Relaxed surfaces of Zr5CN4 (R-3m)

Miller indices refer to the conventional cell with roughly a = 3.2 Å, c = 40.1 Å. A slab's termination, or an adsorbate's site, needn't be the most stable one. Unless it was free, the lattice is the bulk crystal's, which may come from another functional.

A (01-12) slab (4 C, 16 N and 20 Zr atoms), relaxed in PBEsol:
40
Lattice="3.2157 0 0 0 13.5062 0 0 0 27.6858" pbc="T T F"
Zr 0 3.966 7.774
N 1.608 2.514 8.244
N 1.608 5.265 8.638
Zr 0 1.12 9.066
C 1.608 13.151 9.671
Zr 0 6.274 9.817
Zr 1.608 3.598 10.32
Zr 0 11.741 10.486
N 1.608 7.473 10.799
N 0 2.102 10.989
N 1.608 10.277 11.157
N 0 4.855 11.403
Zr 1.608 0.688 11.772
Zr 0 8.796 11.803
C 0 12.729 12.433
Zr 1.608 6.015 12.508
Zr 0 3.218 13.06
Zr 1.608 11.293 13.198
N 0 7.146 13.535
N 1.608 1.755 13.8
N 0 9.838 13.886
N 1.608 4.446 14.151
Zr 0 0.299 14.488
Zr 1.608 8.374 14.626
Zr 0 5.577 15.177
C 1.608 12.369 15.253
Zr 1.608 2.796 15.883
Zr 0 10.904 15.914
N 1.608 6.737 16.282
N 0 1.315 16.529
N 1.608 9.49 16.697
N 0 4.119 16.887
Zr 1.608 13.357 17.2
Zr 0 7.994 17.366
Zr 1.608 5.318 17.869
C 0 11.947 18.015
Zr 1.608 10.472 18.62
N 0 6.327 19.048
N 0 9.078 19.442
Zr 1.608 7.626 19.912

A (01-15) slab (4 C, 16 N and 20 Zr atoms), relaxed in PBEsol with the first 18 atoms held:
40
Lattice="3.2157 0 0 1.6078 14.1603 0 0 0 26.8137" pbc="T T F"
Zr 3.216 2.06 11.424
Zr 1.608 4.881 11.421
Zr 3.216 13.398 11.428
N 1.608 11.81 11.86
Zr 3.216 10.262 12.305
N 1.608 2.955 12.717
C 1.608 8.683 12.74
N 3.216 0.251 12.762
Zr 3.216 7.104 13.174
N 1.608 5.556 13.62
Zr 1.608 1.147 14.055
Zr 3.216 3.969 14.052
Zr 1.608 12.485 14.059
N 3.216 10.898 14.491
Zr 1.608 9.35 14.936
N 3.216 2.042 15.348
C 3.216 7.77 15.371
N 3.216 13.499 15.393
N 3.216 1.872 7.83
Zr 1.608 2.79 8.787
Zr 3.216 0.094 8.902
N 3.216 12.713 9.149
Zr 1.608 11.2 9.756
N 1.608 1.149 10.122
N 3.216 3.799 10.118
C 3.216 9.624 10.066
Zr 1.608 8.068 10.627
N 3.216 6.498 11.021
Zr 1.608 6.22 15.775
N 3.216 4.688 16.282
Zr 3.216 11.457 16.592
Zr 3.216 0.274 16.704
Zr 1.608 3.066 16.65
N 1.608 10.041 17.153
Zr 3.216 8.402 17.498
N 1.608 1.143 17.991
C 1.608 6.86 18.033
Zr 3.216 5.291 18.35
N 1.608 3.768 18.899
Zr 3.216 2.253 19.082

A (01-18) slab (5 C, 20 N and 25 Zr atoms), relaxed in PBEsol:
50
Lattice="3.2157 0 0 0 15.301 0 0 0 27.5953" pbc="T T F"
N 0 12.552 7.76
N 1.608 9.093 8.554
Zr 0 10.669 8.577
Zr 0 7.488 8.845
Zr 1.608 13.385 8.786
C 1.608 5.869 8.883
Zr 0 4.251 9.145
N 1.608 2.561 9.246
Zr 0 1.06 9.531
N 1.608 11.499 9.943
N 0 14.177 10.337
Zr 1.608 9.363 10.915
N 0 7.71 10.981
Zr 1.608 6.119 11.217
C 0 4.503 11.319
Zr 0 12.197 11.366
Zr 1.608 2.873 11.555
N 0 1.265 11.697
Zr 1.608 14.906 11.835
N 0 10.121 12.382
N 1.608 12.807 12.814
Zr 0 7.994 13.301
N 1.608 6.362 13.462
Zr 0 4.771 13.639
C 1.608 3.136 13.798
Zr 1.608 10.787 13.798
Zr 0 1.501 13.956
N 1.608 15.211 14.134
Zr 0 13.579 14.295
N 1.608 8.766 14.781
N 0 11.452 15.214
Zr 1.608 6.668 15.76
N 0 5.007 15.898
Zr 1.608 3.4 16.041
Zr 0 9.376 16.229
C 0 1.77 16.276
Zr 1.608 0.153 16.379
N 0 13.864 16.615
Zr 1.608 12.211 16.68
N 0 7.397 17.258
N 1.608 10.074 17.652
Zr 0 5.213 18.064
N 1.608 3.711 18.349
Zr 0 2.021 18.45
C 1.608 0.404 18.712
Zr 1.608 8.189 18.809
Zr 0 14.085 18.751
Zr 0 10.904 19.019
N 1.608 12.48 19.041
N 0 9.021 19.835

A (0 1 -1 11) slab (10 C, 40 N and 50 Zr atoms), relaxed in PBEsol:
100
Lattice="6.4314 0 0 1.6078 16.8297 0 0 0 26.0685" pbc="T T F"
Zr 6.431 15.9 7.748
N 6.432 13.853 8.301
N 1.608 3.351 8.408
N 3.215 13.508 8.445
Zr 3.259 1.865 8.53
Zr 6.388 1.864 8.53
N 4.823 3.408 8.475
C 4.823 6.726 8.548
Zr 3.22 5.085 8.587
Zr 6.427 5.086 8.585
C 1.609 6.73 8.551
Zr 3.216 8.342 8.74
Zr 6.431 8.35 8.743
N 1.589 9.989 8.684
N 4.843 9.99 8.685
Zr 3.216 11.542 8.944
Zr 6.432 11.587 8.942
N 4.87 16.41 8.988
N 7.992 16.41 8.988
Zr 1.664 14.258 9.645
Zr 4.766 14.258 9.644
N 1.583 12.118 10.431
N 4.848 12.12 10.431
Zr 1.608 0.057 10.549
Zr 4.824 0.107 10.649
N 3.214 1.753 10.692
N 6.433 1.755 10.693
Zr 1.608 3.364 10.769
Zr 4.824 3.374 10.793
C 3.214 5.021 10.772
C 6.433 5.021 10.771
Zr 1.608 6.645 10.891
Zr 4.823 6.641 10.894
N 3.216 8.251 10.883
N 6.43 8.25 10.886
Zr 1.602 9.898 11.047
Zr 4.829 9.897 11.049
N 3.216 14.709 11.254
N 6.431 14.704 11.26
Zr 3.216 12.575 11.925
Zr 6.431 12.603 11.932
N 3.218 10.423 12.627
N 6.43 10.432 12.629
Zr 1.611 15.255 12.835
Zr 4.82 15.253 12.834
N 1.608 0.065 12.903
N 4.823 0.059 12.93
Zr 3.211 1.666 12.966
Zr 6.436 1.666 12.966
C 1.607 3.307 13.022
C 4.824 3.317 13.046
Zr 3.22 4.959 13.102
Zr 6.426 4.958 13.103
N 1.608 6.566 13.139
N 4.823 6.56 13.165
Zr 3.219 8.201 13.234
Zr 6.428 8.199 13.233
N 1.609 13.022 13.44
N 4.822 13.031 13.441
Zr 1.608 10.851 14.136
Zr 4.823 10.879 14.144
N 1.608 8.75 14.809
N 4.823 8.745 14.814
Zr 3.21 13.557 15.019
Zr 6.437 13.556 15.021
N 1.609 15.204 15.183
N 4.823 15.203 15.185
Zr 3.216 16.813 15.175
Zr 6.431 16.809 15.177
C 3.218 1.604 15.297
C 6.429 1.603 15.297
Zr 1.608 3.25 15.275
Zr 4.824 3.261 15.299
N 3.217 4.871 15.376
N 6.43 4.87 15.376
Zr 1.607 6.518 15.419
Zr 4.824 6.567 15.519
N 3.191 11.334 15.637
N 6.456 11.336 15.637
Zr 3.273 9.196 16.424
Zr 6.375 9.196 16.424
N 3.169 7.044 17.08
N 6.478 7.044 17.08
Zr 1.608 11.867 17.127
Zr 4.823 11.912 17.125
Zr 1.608 15.104 17.326
Zr 4.823 15.112 17.328
N 3.196 13.464 17.383
N 6.45 13.465 17.384
Zr 3.211 1.539 17.482
Zr 6.436 1.538 17.483
Zr 3.172 4.76 17.539
Zr 6.474 4.76 17.539
C 3.216 16.728 17.52
C 6.431 16.724 17.518
N 1.608 3.217 17.594
N 4.824 9.946 17.624
N 4.823 3.273 17.66
N 1.608 9.601 17.767
Zr 1.608 7.554 18.321
